Relaxed structures from a DFT study of the etch step SF4(g) → F (on 1 Si) + SF3 (on 2 N), with the surface's N-Si and N-Si parted (SF4 breaking its S-F bond) on bare β-Si3N4(10-10)

They can include metastable forms, forms that only their symmetry keeps from distorting, and reference structures, such as a clean host or a free molecule. Many lattices were held, and may come from another functional. Learned potentials proposed many of the starting structures, and made any amorphous part.

A slab (4 F, 12 H, 48 N, 1 S and 36 Si atoms), relaxed in r2SCAN+rVV10 with the first 48 atoms held:
101
Lattice="11.5584 0 0 -1.5723 11.451 0 0 0 25" pbc="T T F"
H 10.957 0.417 6
H 8.768 2.325 6
H 6.58 4.234 6
H 4.391 6.142 6
H 2.203 8.051 6
H 0.014 9.96 6
H 4.838 0.961 7.159
H 2.649 2.869 7.159
H 0.461 4.778 7.159
H 9.831 6.686 7.159
H 7.642 8.595 7.159
H 5.454 10.504 7.159
Si 10.872 0.317 7.477
Si 8.683 2.225 7.477
Si 6.495 4.134 7.477
Si 4.306 6.042 7.477
Si 2.118 7.951 7.477
Si -0.071 9.859 7.477
N 5.232 0.477 7.955
N 9.247 0.663 7.975
N 3.044 2.386 7.955
N 7.058 2.571 7.975
N 0.855 4.294 7.955
N 4.87 4.48 7.975
N 10.225 6.203 7.955
N 2.681 6.388 7.975
N 8.037 8.111 7.955
N 0.493 8.297 7.975
N 5.848 10.02 7.955
N 9.863 10.205 7.975
N 0.355 1.511 8.179
N 9.725 3.42 8.179
N 7.536 5.328 8.179
N 5.348 7.237 8.179
N 3.159 9.145 8.179
N 0.971 11.054 8.179
Si 1.998 1.187 8.629
Si -0.191 3.095 8.629
Si 9.18 5.003 8.629
Si 6.991 6.912 8.629
Si 4.803 8.82 8.629
Si 2.614 10.729 8.629
Si 6.138 1.516 8.997
Si 3.95 3.425 8.997
Si 1.761 5.333 8.997
Si -0.427 7.242 8.997
Si 8.943 9.15 8.997
Si 6.754 11.059 8.997
N 7.262 0.588 9.923
N 5.057 2.509 9.924
N 2.901 4.438 9.931
N 0.685 6.324 9.925
N 10.067 8.233 9.923
N 7.89 10.163 9.931
N 2.755 10.863 10.343
N 2.109 1.266 10.38
N -0.057 3.193 10.36
N 7.094 7.032 10.361
N 4.896 8.921 10.379
N 9.111 4.904 10.47
Si 3.361 0.48 11.32
Si 1.201 2.442 11.344
Si 6.178 8.181 11.345
Si 3.941 10.051 11.317
Si 10.621 4.317 11.392
Si 8.325 6.318 11.394
Si 7.358 0.734 11.65
Si 5.197 2.614 11.651
Si 2.934 4.484 11.693
Si 0.755 6.445 11.695
Si 10.185 8.304 11.692
Si 7.945 10.194 11.693
Si 8.055 3.698 11.786
N 6.944 2.437 11.866
N 9.671 9.975 12.048
N 9.036 0.42 12.072
N 4.663 4.235 12.072
N 2.482 6.162 12.051
N 0.321 8.095 12.061
Si 3.539 7.4 12.192
Si -0.791 11.18 12.186
N 0.174 1.278 12.307
Si 10.113 1.632 12.27
N 9.578 3.185 12.323
N 7.342 5.135 12.327
Si 5.73 5.455 12.27
N 5.158 7.011 12.308
N 2.975 8.949 12.328
N 0.819 10.829 12.33
N 4.286 1.418 12.361
N 2.045 3.331 12.393
N -0.167 5.306 12.386
N 9.198 7.222 12.383
N 6.94 9.141 12.393
N 4.741 11.101 12.36
Si 1.327 9.237 12.787
S 5.007 0.166 13.861
F 6.032 1.355 14.166
F 1.257 9.145 14.364
F 4.025 0.818 15.007
F 4.238 10.72 14.975
